Relaxed structures from a DFT study of the intrinsic stacking fault on (111) in a random zinc-blende Ga0.25Al0.75P alloy

They can include metastable forms and reference structures, such as a clean host or a free molecule. Learned potentials proposed many of the starting structures, and made any amorphous part.

The alloy (54 Al, 18 Ga and 72 P atoms), relaxed in r2SCAN:
144
Lattice="11.6093 -6.7027 0 0 13.4053 0 0 -2.2342 18.9808" pbc="T T T"
Al 9.676 -5.585 0.392
Al 3.87 -2.236 0.391
Al 7.744 -2.232 0.392
Al 1.935 1.118 0.394
Al 5.806 1.119 0.392
Ga 9.677 1.115 0.396
Ga 0.002 4.473 0.396
Al 3.864 4.469 0.394
Al 7.74 4.464 0.393
Ga 1.931 7.817 0.394
Al 5.803 7.818 0.394
Al -0.001 11.167 0.392
P 9.676 -5.584 2.763
P 3.869 -2.234 2.763
P 7.739 -2.232 2.763
P 1.939 1.12 2.764
P 5.804 1.121 2.763
P 9.672 1.12 2.763
P 0 4.471 2.763
P 3.869 4.468 2.764
P 7.739 4.468 2.764
P 1.933 7.819 2.762
P 5.805 7.818 2.765
P 0.002 11.172 2.763
Al 9.674 -1.114 3.549
Al 11.607 2.234 3.55
Ga 1.935 5.585 3.547
Al 7.74 -4.468 3.553
Al 1.937 -1.113 3.553
Al 5.803 -1.113 3.554
Al 0.005 2.235 3.553
Ga 3.874 2.237 3.556
Ga 7.736 2.235 3.552
Al 5.803 5.581 3.555
Al 9.675 5.585 3.553
Al 3.87 8.935 3.551
P 7.738 -4.471 5.924
P 1.936 -1.117 5.923
P 5.802 -1.119 5.923
P 9.674 -1.118 5.92
P 0.002 2.234 5.923
P 3.871 2.234 5.923
P 7.74 2.235 5.921
P 11.607 2.234 5.921
P 1.934 5.583 5.919
P 5.805 5.58 5.924
P 9.676 5.586 5.924
P 3.868 8.933 5.922
Al 5.801 -3.354 6.713
Al 9.674 -3.354 6.712
Ga 0.004 0 6.711
Ga 3.869 0.003 6.708
Al 7.736 0.001 6.709
Ga 5.805 3.347 6.71
Al 1.937 3.35 6.71
Al 9.673 3.354 6.712
Al 0 6.702 6.709
Al 3.87 6.697 6.71
Al 7.739 6.699 6.714
Al 1.934 10.054 6.712
P 5.803 -3.352 9.083
P 9.674 -3.351 9.082
P 0 0.003 9.081
P 3.872 0.002 9.078
P 7.739 0.002 9.079
P 5.805 3.35 9.079
P 1.938 3.354 9.08
P 9.673 3.354 9.082
P 0.001 6.705 9.081
P 3.868 6.702 9.081
P 7.739 6.703 9.082
P 1.935 10.054 9.081
Al 9.673 -5.586 9.876
Al 3.867 -2.233 9.876
Al 7.738 -2.233 9.877
Al 1.939 1.118 9.873
Al 5.804 1.116 9.875
Al 9.671 1.119 9.878
Al 0.002 4.47 9.876
Ga 3.876 4.47 9.872
Ga 7.734 4.47 9.873
Al 1.936 7.821 9.879
Ga 5.803 7.815 9.874
Al 0 11.173 9.875
P 9.677 -5.585 12.254
P 3.867 -2.231 12.256
P 7.737 -2.23 12.255
P 1.942 1.115 12.253
P 5.803 1.114 12.255
P 9.669 1.114 12.256
P 0.002 4.47 12.253
P 3.872 4.47 12.251
P 7.739 4.467 12.251
P 1.934 7.825 12.256
P 5.804 7.822 12.252
P 0.004 11.169 12.254
Al 5.802 -3.349 13.047
Al 9.674 -3.348 13.046
Al 0.006 -0.002 13.046
Al 5.804 3.349 13.046
Al 9.675 3.35 13.045
Al 1.938 3.351 13.044
Al -0.001 6.705 13.049
Al 3.87 6.706 13.044
Al 7.738 6.703 13.044
Ga 3.873 -0.002 13.057
Ga 7.734 0.001 13.056
Ga 1.938 10.055 13.057
P 5.806 -3.357 15.426
P 9.675 -3.347 15.426
P 0.002 -0.002 15.424
P 3.871 -0.001 15.431
P 7.737 0 15.43
P 5.803 3.35 15.425
P 1.937 3.354 15.424
P 9.672 3.352 15.424
P 0.003 6.705 15.428
P 3.871 6.703 15.425
P 7.735 6.703 15.425
P 1.936 10.052 15.431
Al 9.674 -5.584 16.212
Al 3.874 -2.239 16.213
Al 7.738 -2.236 16.214
Al 1.935 1.12 16.213
Ga 5.804 1.117 16.218
Al 9.675 1.118 16.213
Al 0.002 4.471 16.215
Al 3.869 4.469 16.217
Al 7.736 4.467 16.214
Ga 1.939 7.818 16.221
Ga 5.801 7.818 16.221
Al -0.001 11.169 16.213
P 9.677 -5.584 18.583
P 3.87 -2.234 18.584
P 7.741 -2.233 18.585
P 1.933 1.118 18.584
P 5.802 1.118 18.587
P 9.674 1.113 18.584
P 0 4.468 18.586
P 3.867 4.468 18.587
P 7.739 4.467 18.585
P 1.935 7.816 18.587
P 5.807 7.819 18.588
P 0.001 11.168 18.584

The alloy (54 Al, 18 Ga and 72 P atoms), relaxed in r2SCAN:
144
Lattice="11.6093 -6.7027 0 0 13.4053 0 1.9349 1.1171 18.9805" pbc="T T T"
Al 7.744 -2.231 0.392
Ga 11.612 -2.229 0.396
Al 1.936 1.12 0.395
Al 5.807 1.12 0.393
Ga 9.677 1.116 0.396
Al 3.864 4.469 0.394
Al 7.74 4.465 0.393
Al 11.608 4.465 0.392
Ga 1.931 7.817 0.395
Al 5.803 7.819 0.394
Al 9.677 7.821 0.392
Al 3.871 11.17 0.391
P 7.738 -2.234 2.763
P 11.609 -2.234 2.764
P 1.938 1.118 2.765
P 5.803 1.119 2.763
P 9.671 1.118 2.764
P 3.868 4.466 2.764
P 7.737 4.466 2.763
P 11.61 4.468 2.763
P 1.932 7.817 2.762
P 5.804 7.816 2.765
P 9.675 7.819 2.763
P 3.868 11.169 2.763
Al 9.673 -1.116 3.549
Ga 1.935 5.583 3.548
Al 11.613 -4.469 3.553
Al 5.802 -1.115 3.554
Ga 3.873 2.236 3.557
Ga 7.735 2.234 3.552
Al 11.606 2.233 3.55
Al 5.802 5.58 3.555
Al 9.675 5.583 3.553
Al 3.869 8.933 3.551
Al 7.739 8.936 3.553
Al 1.936 12.291 3.553
P 11.613 -4.467 5.923
P 5.804 -1.117 5.923
P 9.675 -1.116 5.92
P 3.872 2.235 5.924
P 7.741 2.236 5.921
P 11.609 2.236 5.922
P 1.936 5.585 5.92
P 5.806 5.583 5.923
P 9.677 5.588 5.923
P 3.869 8.935 5.923
P 7.739 8.936 5.924
P 1.937 12.29 5.923
Al 9.675 -3.352 6.711
Ga 3.87 0.004 6.708
Al 7.737 0.002 6.71
Al 11.61 0 6.709
Ga 5.806 3.349 6.71
Al 1.938 3.352 6.712
Al 9.673 3.356 6.711
Al 3.872 6.698 6.711
Al 7.74 6.7 6.714
Ga 11.614 6.704 6.711
Al 1.935 10.056 6.713
Al 5.803 10.053 6.713
P 9.674 -3.353 9.082
P 3.871 0.001 9.078
P 7.737 0.001 9.081
P 11.609 0.001 9.081
P 5.805 3.35 9.079
P 1.939 3.353 9.082
P 9.67 3.353 9.081
P 3.868 6.7 9.081
P 7.738 6.7 9.083
P 11.609 6.704 9.081
P 1.933 10.053 9.082
P 5.803 10.051 9.082
Al 7.738 -2.236 9.876
Al 11.611 -2.234 9.876
Al 1.939 1.117 9.873
Al 5.802 1.119 9.876
Al 9.672 1.121 9.877
Ga 3.878 4.468 9.875
Ga 7.733 4.467 9.876
Al 11.605 4.469 9.875
Al 1.935 7.818 9.878
Ga 5.803 7.813 9.874
Al 9.673 7.818 9.876
Al 3.869 11.172 9.875
P 7.739 -2.23 12.254
P 11.611 -2.233 12.254
P 1.939 1.112 12.253
P 5.801 1.12 12.255
P 9.672 1.122 12.255
P 3.876 4.466 12.252
P 7.737 4.465 12.253
P 11.604 4.467 12.254
P 1.937 7.82 12.254
P 5.805 7.821 12.252
P 9.676 7.818 12.254
P 3.868 11.177 12.254
Al 9.673 -3.35 13.048
Al 7.737 0.004 13.05
Al 11.609 0.004 13.047
Al 1.94 3.348 13.042
Al 3.873 6.701 13.044
Al 7.738 6.7 13.045
Al 11.611 6.7 13.048
Al 1.934 10.057 13.048
Al 5.803 10.058 13.045
Ga 3.873 0.002 13.058
Ga 5.807 3.351 13.052
Ga 9.667 3.354 13.053
P 9.67 -3.351 15.427
P 3.871 -0.002 15.432
P 7.741 -0.004 15.428
P 11.61 0.004 15.426
P 1.937 3.35 15.422
P 5.806 3.351 15.427
P 9.671 3.352 15.427
P 3.871 6.704 15.424
P 7.737 6.701 15.425
P 11.609 6.704 15.427
P 1.938 10.056 15.426
P 5.806 10.054 15.425
Ga 7.736 -2.235 16.221
Al 11.61 -2.232 16.212
Al 1.935 1.116 16.214
Al 5.809 1.114 16.213
Al 9.673 1.117 16.215
Al 3.87 4.47 16.212
Ga 7.739 4.468 16.217
Al 11.61 4.469 16.213
Al 1.937 7.822 16.214
Al 5.803 7.82 16.217
Al 9.671 7.818 16.214
Ga 3.874 11.17 16.221
P 7.742 -2.234 18.587
P 11.613 -2.232 18.583
P 1.937 1.116 18.585
P 5.806 1.118 18.584
P 9.677 1.12 18.585
P 3.869 4.47 18.583
P 7.737 4.471 18.586
P 11.609 4.465 18.583
P 1.935 7.821 18.586
P 5.803 7.82 18.586
P 9.675 7.819 18.585
P 3.871 11.169 18.587

The alloy (54 Al, 18 Ga and 72 P atoms), relaxed in r2SCAN:
144
Lattice="11.6093 -6.7027 0 0 13.4053 0 -1.9349 1.1171 18.9804" pbc="T T T"
Al 9.676 -5.584 0.392
Al 3.87 -2.235 0.391
Al 7.743 -2.231 0.393
Al 1.935 1.119 0.394
Al 5.806 1.12 0.393
Ga 9.676 1.116 0.397
Ga 0.001 4.473 0.395
Al 3.863 4.469 0.394
Al 7.739 4.465 0.393
Ga 1.931 7.817 0.394
Al 5.802 7.819 0.394
Al -0.002 11.168 0.392
P 9.677 -5.586 2.763
P 7.74 -2.234 2.763
P 1.94 1.118 2.764
P 5.805 1.119 2.763
P 9.673 1.118 2.764
P 0.001 4.469 2.763
P 3.87 4.466 2.763
P 7.74 4.466 2.764
P 1.935 7.818 2.762
P 5.806 7.816 2.765
P 0.003 11.17 2.763
P 3.871 11.169 2.763
Al 9.675 -1.116 3.549
Ga 1.936 5.583 3.547
Al 7.741 -4.469 3.553
Al 1.938 -1.114 3.553
Al 5.803 -1.115 3.554
Al 0.006 2.234 3.552
Ga 3.874 2.236 3.556
Ga 7.736 2.234 3.553
Al 5.804 5.58 3.555
Al 9.676 5.584 3.553
Al -0.001 8.936 3.55
Al 3.87 8.933 3.551
P 1.935 -1.115 5.922
P 5.801 -1.117 5.924
P 9.672 -1.116 5.92
P 0.001 2.236 5.923
P 3.87 2.235 5.923
P 7.739 2.236 5.922
P 1.933 5.585 5.919
P 5.804 5.583 5.923
P 9.675 5.588 5.924
P -0.003 8.938 5.922
P 3.867 8.934 5.923
P 7.737 8.936 5.924
Al 9.674 -3.352 6.712
Ga 0.003 0.001 6.71
Ga 3.868 0.004 6.709
Al 7.735 0.002 6.71
Ga 5.804 3.349 6.71
Al 1.937 3.352 6.71
Al 9.672 3.356 6.712
Al -0.001 6.703 6.709
Al 3.87 6.698 6.711
Al 7.738 6.7 6.714
Al 1.933 10.055 6.712
Al 5.801 10.053 6.713
P 9.676 -3.352 9.082
P 0.001 0.002 9.079
P 3.871 0.001 9.079
P 7.739 0.001 9.08
P 1.94 3.353 9.08
P 5.805 3.351 9.078
P 9.672 3.354 9.081
P 0.002 6.702 9.08
P 3.869 6.698 9.081
P 7.74 6.701 9.083
P 1.934 10.052 9.082
P 5.804 10.05 9.082
Al 3.869 -2.235 9.874
Al 7.739 -2.236 9.876
Al 1.936 1.119 9.874
Al 5.804 1.12 9.875
Al 9.674 1.119 9.875
Al 0.005 4.467 9.877
Ga 3.876 4.466 9.876
Ga 7.732 4.469 9.875
Al 1.937 7.818 9.878
Ga 5.804 7.813 9.874
Al 9.676 7.817 9.877
Al -0.002 11.175 9.875
P 3.87 -2.23 12.253
P 7.741 -2.234 12.254
P 1.933 1.118 12.254
P 5.802 1.122 12.253
P 9.676 1.118 12.253
P 0.007 4.467 12.255
P 3.87 4.464 12.253
P 7.734 4.465 12.252
P 1.935 7.821 12.255
P 5.805 7.817 12.252
P 9.678 7.815 12.255
P -0.001 11.178 12.254
Al 5.803 -3.351 13.045
Al 9.68 -3.354 13.046
Al 3.868 0.004 13.05
Al 7.739 0.005 13.046
Al 9.674 3.355 13.045
Al 0.002 6.701 13.048
Al 3.87 6.699 13.046
Al 7.74 6.699 13.044
Al 1.934 10.06 13.047
Ga 0.003 0.002 13.059
Ga 1.94 3.349 13.053
Ga 5.8 3.354 13.051
P 9.675 -3.353 15.423
P 0.002 -0.002 15.432
P 3.871 -0.004 15.428
P 7.74 0.004 15.426
P 1.937 3.35 15.428
P 5.802 3.352 15.427
P 9.677 3.354 15.425
P 0 6.705 15.427
P 3.868 6.7 15.425
P 7.737 6.702 15.424
P 1.936 10.056 15.426
P 5.8 10.053 15.426
Al 7.738 -2.232 16.212
Al 1.939 1.114 16.214
Al 5.803 1.117 16.215
Al 9.675 1.121 16.215
Al 0 4.471 16.212
Ga 3.87 4.467 16.217
Al 7.74 4.469 16.213
Al 1.934 7.821 16.216
Al 5.801 7.818 16.214
Al 9.673 7.818 16.213
Ga 0.004 11.17 16.221
Ga 3.866 11.17 16.221
P 3.871 -2.233 18.588
P 7.741 -2.232 18.583
P 1.935 1.118 18.584
P 5.806 1.12 18.585
P 9.673 1.119 18.586
P -0.002 4.47 18.582
P 3.867 4.471 18.586
P 7.738 4.466 18.583
P 1.932 7.821 18.586
P 5.804 7.819 18.585
P 9.675 7.818 18.584
P -0.001 11.169 18.587

The alloy (54 Al, 18 Ga and 72 P atoms), relaxed in r2SCAN:
144
Lattice="11.6093 -6.7027 0 0 13.4053 0 1.9349 1.1171 18.9808" pbc="T T T"
Al 7.745 -2.23 0.391
Ga 11.611 -2.228 0.403
Al 1.936 1.12 0.395
Al 5.807 1.121 0.393
Ga 9.677 1.116 0.404
Al 3.862 4.47 0.393
Al 7.741 4.464 0.391
Al 11.609 4.464 0.392
Ga 1.93 7.816 0.402
Al 5.802 7.819 0.393
Al 9.678 7.822 0.391
Al 3.87 11.17 0.389
P 7.739 -2.233 2.763
P 11.611 -2.232 2.768
P 1.94 1.12 2.765
P 5.804 1.12 2.764
P 9.672 1.119 2.769
P 3.87 4.467 2.764
P 7.739 4.467 2.763
P 11.612 4.469 2.763
P 1.934 7.818 2.767
P 5.806 7.817 2.764
P 9.678 7.82 2.762
P 3.87 11.171 2.762
Al 11.614 -4.469 3.554
Al 5.803 -1.114 3.554
Al 9.674 -1.115 3.552
Ga 3.874 2.237 3.558
Ga 7.735 2.236 3.555
Al 11.607 2.235 3.553
Ga 1.937 5.584 3.551
Al 5.804 5.581 3.555
Al 9.676 5.584 3.553
Al 3.871 8.935 3.552
Al 7.741 8.937 3.553
Al 1.938 12.292 3.554
P 11.61 -4.469 5.924
P 5.801 -1.118 5.924
P 9.672 -1.117 5.922
P 3.87 2.234 5.924
P 7.738 2.235 5.923
P 11.606 2.235 5.923
P 1.934 5.583 5.922
P 5.805 5.581 5.923
P 9.675 5.587 5.924
P 3.867 8.934 5.923
P 7.737 8.935 5.924
P 1.935 12.289 5.923
Al 9.673 -3.354 6.713
Ga 3.869 0.003 6.71
Al 7.735 0.001 6.711
Al 11.608 -0.001 6.711
Ga 5.804 3.348 6.712
Al 1.937 3.35 6.713
Al 9.672 3.355 6.713
Al 3.871 6.697 6.712
Al 7.738 6.699 6.715
Ga 11.612 6.703 6.713
Al 1.934 10.055 6.713
Al 5.801 10.052 6.714
P 9.676 -3.352 9.083
P 3.873 0.002 9.08
P 7.739 0.002 9.082
P 11.611 0.001 9.083
P 1.94 3.353 9.083
P 5.806 3.352 9.08
P 9.673 3.354 9.083
P 3.871 6.701 9.083
P 7.74 6.702 9.085
P 11.611 6.705 9.082
P 1.935 10.054 9.082
P 5.805 10.052 9.084
Al 7.739 -2.235 9.872
Al 11.613 -2.233 9.872
Al 1.94 1.118 9.869
Al 5.805 1.12 9.87
Al 9.673 1.12 9.873
Ga 3.877 4.469 9.871
Ga 7.735 4.469 9.87
Al 11.609 4.471 9.871
Al 1.937 7.819 9.873
Ga 5.804 7.815 9.871
Al 9.674 7.819 9.872
Al 3.869 11.172 9.87
P 7.737 -2.234 12.242
P 11.608 -2.235 12.242
P 1.936 1.116 12.241
P 5.804 1.116 12.241
P 9.672 1.119 12.242
P 3.87 4.466 12.239
P 7.739 4.467 12.239
P 11.61 4.471 12.241
P 1.934 7.819 12.241
P 5.803 7.817 12.24
P 9.674 7.817 12.242
P 3.87 11.174 12.241
Al 11.611 -4.47 13.038
Al 5.802 -1.117 13.04
Al 9.67 -1.116 13.038
Ga 3.871 2.233 13.032
Ga 7.735 2.237 13.034
Al 11.609 2.237 13.036
Al 1.935 5.583 13.034
Al 5.805 5.58 13.032
Al 9.674 5.582 13.036
Al 3.868 8.94 13.035
Al 7.738 8.937 13.035
Ga 1.938 12.289 13.038
P 11.609 -4.471 15.415
P 5.804 -1.119 15.417
P 9.669 -1.117 15.416
P 3.871 2.234 15.41
P 7.738 2.236 15.412
P 11.61 2.232 15.414
P 1.936 5.587 15.413
P 5.807 5.586 15.412
P 9.672 5.584 15.414
P 3.871 8.938 15.414
P 7.738 8.939 15.415
P 1.938 12.286 15.414
Ga 7.736 -2.235 16.215
Al 11.609 -2.233 16.208
Al 1.939 1.116 16.204
Al 5.804 1.118 16.205
Al 9.673 1.12 16.207
Al 3.871 4.468 16.205
Ga 7.738 4.466 16.211
Al 11.609 4.465 16.206
Al 1.936 7.822 16.209
Al 5.804 7.822 16.21
Al 9.671 7.82 16.208
Ga 3.871 11.169 16.215
P 7.742 -2.234 18.589
P 11.615 -2.23 18.587
P 1.938 1.114 18.585
P 5.805 1.12 18.584
P 9.678 1.122 18.587
P 3.865 4.47 18.585
P 7.736 4.471 18.588
P 11.611 4.462 18.585
P 1.934 7.821 18.59
P 5.799 7.822 18.588
P 9.675 7.82 18.586
P 3.869 11.165 18.589

The alloy (54 Al, 18 Ga and 72 P atoms), relaxed in r2SCAN:
144
Lattice="11.6093 -6.7027 0 0 13.4053 0 -1.9349 1.1171 18.9806" pbc="T T T"
Al 9.677 -5.584 0.392
Al 3.87 -2.235 0.391
Al 7.744 -2.23 0.39
Al 1.935 1.12 0.394
Al 5.807 1.12 0.393
Ga 9.677 1.116 0.406
Ga 0.001 4.475 0.403
Al 3.862 4.47 0.393
Al 7.741 4.464 0.392
Ga 1.93 7.817 0.401
Al 5.802 7.819 0.393
Al -0.002 11.166 0.391
P 9.676 -5.585 2.763
P 3.869 -2.234 2.763
P 7.738 -2.233 2.762
P 1.939 1.119 2.765
P 5.803 1.12 2.764
P 9.67 1.119 2.77
P 0 4.47 2.768
P 3.869 4.467 2.763
P 7.738 4.467 2.763
P 1.933 7.818 2.767
P 5.805 7.817 2.764
P 0.002 11.171 2.763
Al 7.74 -4.468 3.553
Al 1.936 -1.113 3.553
Al 5.803 -1.114 3.555
Al 9.672 -1.116 3.552
Al 0.004 2.234 3.554
Ga 3.873 2.237 3.557
Ga 7.734 2.236 3.555
Ga 1.936 5.584 3.551
Al 5.803 5.581 3.555
Al 9.675 5.584 3.553
Al -0.003 8.938 3.553
Al 3.87 8.935 3.552
P 1.937 -1.116 5.923
P 5.803 -1.118 5.924
P 9.674 -1.117 5.922
P 0.003 2.234 5.924
P 3.873 2.234 5.924
P 7.74 2.235 5.924
P 1.936 5.583 5.922
P 5.807 5.581 5.923
P 9.677 5.587 5.924
P -0.001 8.937 5.923
P 3.87 8.934 5.923
P 7.739 8.935 5.925
Al 9.675 -3.354 6.713
Ga 0.005 0 6.712
Ga 3.87 0.003 6.709
Al 7.736 0.002 6.711
Ga 5.805 3.349 6.712
Al 1.939 3.35 6.713
Al 9.673 3.355 6.713
Al 0.001 6.702 6.711
Al 3.872 6.697 6.712
Al 7.74 6.699 6.715
Al 1.936 10.055 6.713
Al 5.803 10.052 6.715
P 9.674 -3.351 9.083
P -0.001 0.003 9.082
P 3.871 0.002 9.08
P 7.737 0.002 9.082
P 1.938 3.353 9.083
P 5.804 3.352 9.08
P 9.67 3.354 9.083
P 0 6.704 9.082
P 3.869 6.701 9.083
P 7.737 6.702 9.084
P 1.933 10.054 9.082
P 5.802 10.052 9.085
Al 3.867 -2.233 9.871
Al 7.738 -2.235 9.872
Al 1.938 1.117 9.869
Al 5.803 1.121 9.87
Al 9.671 1.12 9.872
Al 0.002 4.469 9.871
Ga 3.875 4.469 9.87
Ga 7.733 4.469 9.871
Al 1.935 7.819 9.873
Ga 5.803 7.815 9.871
Al 9.672 7.819 9.872
Al -0.001 11.174 9.87
P 9.677 -5.588 12.242
P 3.87 -2.232 12.241
P 7.738 -2.233 12.242
P 1.938 1.114 12.241
P 5.804 1.117 12.24
P 9.675 1.119 12.241
P 0.001 4.468 12.242
P 3.871 4.465 12.239
P 7.741 4.468 12.239
P 1.935 7.818 12.242
P 5.804 7.817 12.24
P 0.002 11.173 12.241
Ga 1.937 -1.118 13.039
Al 5.801 -1.115 13.04
Al 9.674 -1.115 13.036
Al 0.004 2.232 13.037
Ga 3.872 2.235 13.034
Ga 7.736 2.236 13.031
Al 1.938 5.582 13.035
Al 5.803 5.58 13.032
Al 9.678 5.582 13.036
Al 0 8.941 13.038
Al 3.869 8.939 13.035
Al 7.739 8.936 13.034
P 5.799 -1.117 15.416
P 9.675 -1.114 15.414
P 0.001 2.234 15.414
P 3.87 2.235 15.411
P 7.739 2.233 15.41
P 1.939 5.586 15.413
P 5.803 5.584 15.412
P 9.677 5.582 15.414
P 0.001 8.939 15.416
P 3.869 8.94 15.414
P 7.739 8.934 15.413
P 1.935 12.286 15.415
Al 7.739 -2.233 16.208
Al 1.936 1.118 16.205
Al 5.805 1.12 16.206
Al 9.674 1.122 16.207
Al 0.002 4.47 16.207
Ga 3.87 4.466 16.211
Al 7.739 4.464 16.206
Al 1.935 7.823 16.209
Al 5.802 7.819 16.207
Al 9.676 7.817 16.207
Ga 0.004 11.169 16.215
Ga 3.865 11.171 16.212
P 3.872 -2.234 18.587
P 7.744 -2.231 18.587
P 1.936 1.118 18.584
P 5.809 1.122 18.586
P 9.672 1.119 18.589
P -0.005 4.471 18.586
P 3.866 4.47 18.588
P 7.74 4.461 18.585
P 1.93 7.822 18.588
P 5.805 7.819 18.586
P 9.676 7.817 18.586
P 0 11.166 18.59

The alloy (54 Al, 18 Ga and 72 P atoms), relaxed in r2SCAN:
144
Lattice="11.6093 -6.7027 0 0 13.4053 0 0 -2.2342 18.9808" pbc="T T T"
Al 9.677 -5.584 0.391
Al 3.87 -2.236 0.391
Al 7.744 -2.231 0.392
Al 1.936 1.12 0.395
Al 5.807 1.12 0.392
Ga 9.677 1.116 0.405
Ga 0.002 4.474 0.402
Al 3.863 4.47 0.393
Al 7.74 4.464 0.392
Al 11.608 4.464 0.391
Ga 1.93 7.816 0.402
Al 5.802 7.818 0.393
P 9.677 -5.586 2.762
P 3.869 -2.236 2.763
P 7.739 -2.235 2.763
P 1.939 1.119 2.765
P 5.804 1.119 2.763
P 9.671 1.118 2.769
P 0.001 4.469 2.768
P 3.869 4.466 2.764
P 7.739 4.466 2.763
P 1.934 7.817 2.767
P 5.805 7.816 2.764
P 0.002 11.17 2.763
Al 7.74 -4.47 3.553
Al 1.937 -1.114 3.553
Al 5.803 -1.115 3.554
Al 9.673 -1.116 3.552
Al 0.005 2.233 3.554
Ga 3.874 2.236 3.558
Ga 7.734 2.235 3.555
Al 11.607 2.234 3.553
Ga 1.936 5.583 3.551
Al 5.803 5.58 3.555
Al 9.675 5.584 3.554
Al 3.871 8.934 3.552
P 7.738 -4.468 5.925
P 1.936 -1.114 5.923
P 5.802 -1.116 5.924
P 9.673 -1.115 5.922
P 0.002 2.236 5.924
P 3.872 2.236 5.924
P 7.739 2.237 5.923
P 11.607 2.237 5.923
P 1.935 5.585 5.922
P 5.806 5.583 5.923
P 9.676 5.589 5.924
P 3.869 8.936 5.923
Al 5.802 -3.352 6.714
Al 9.674 -3.352 6.713
Ga 0.004 0.001 6.713
Ga 3.869 0.005 6.71
Al 7.735 0.003 6.711
Ga 5.804 3.35 6.712
Al 1.938 3.352 6.712
Al 9.672 3.356 6.713
Al 0 6.704 6.711
Al 3.871 6.699 6.712
Al 7.739 6.701 6.715
Al 1.935 10.056 6.713
P 5.804 -3.355 9.084
P 9.675 -3.353 9.082
P 0 0 9.083
P 3.872 0 9.08
P 7.738 0 9.082
P 1.94 3.351 9.083
P 5.805 3.35 9.08
P 9.671 3.352 9.083
P 0 6.703 9.082
P 3.87 6.699 9.083
P 7.739 6.7 9.085
P 1.934 10.052 9.082
Al 9.673 -5.588 9.872
Al 3.869 -2.235 9.87
Al 7.739 -2.236 9.871
Al 1.939 1.116 9.869
Al 5.804 1.119 9.87
Al 9.672 1.119 9.873
Al 0.003 4.468 9.871
Ga 3.876 4.467 9.871
Ga 7.734 4.467 9.871
Al 1.936 7.817 9.873
Ga 5.804 7.814 9.871
Al -0.001 11.172 9.87
P 9.675 -5.586 12.242
P 3.871 -2.232 12.241
P 7.738 -2.232 12.241
P 1.937 1.117 12.24
P 5.804 1.118 12.24
P 9.673 1.121 12.243
P 0.001 4.469 12.241
P 3.87 4.466 12.239
P 7.739 4.468 12.239
P 1.935 7.82 12.242
P 5.803 7.819 12.24
P 0.001 11.174 12.241
Al 7.737 -4.469 13.035
Ga 1.937 -1.115 13.035
Al 5.803 -1.113 13.039
Al 9.673 -1.115 13.037
Al 0.002 2.234 13.037
Ga 3.873 2.233 13.034
Ga 7.734 2.236 13.034
Al 1.936 5.585 13.035
Al 5.803 5.583 13.032
Al 9.675 5.584 13.035
Al 0.001 8.939 13.038
Al 3.869 8.937 13.035
P 7.733 -4.469 15.415
P 1.936 -1.118 15.412
P 5.805 -1.114 15.415
P 9.674 -1.119 15.414
P 0.001 2.236 15.415
P 3.872 2.237 15.411
P 7.738 2.235 15.412
P 1.936 5.586 15.414
P 5.803 5.588 15.412
P 9.673 5.583 15.413
P 0.004 8.935 15.416
P 3.87 8.935 15.415
Al 9.673 -5.585 16.208
Al 3.871 -2.234 16.207
Al 7.739 -2.232 16.21
Al 1.937 1.117 16.204
Ga 5.804 1.121 16.209
Al 9.674 1.114 16.205
Al 0.001 4.471 16.21
Al 3.87 4.472 16.208
Al 7.736 4.469 16.206
Ga 1.939 7.816 16.217
Ga 5.801 7.819 16.214
Al 0.002 11.17 16.206
P 9.679 -5.582 18.587
P 3.87 -2.233 18.585
P 7.744 -2.231 18.588
P 11.608 -2.233 18.59
P 1.931 1.119 18.584
P 5.801 1.121 18.586
P 9.674 1.111 18.584
P 3.865 4.47 18.587
P 7.74 4.467 18.585
P 1.934 7.814 18.591
P 5.807 7.819 18.589
P 0.003 11.169 18.586
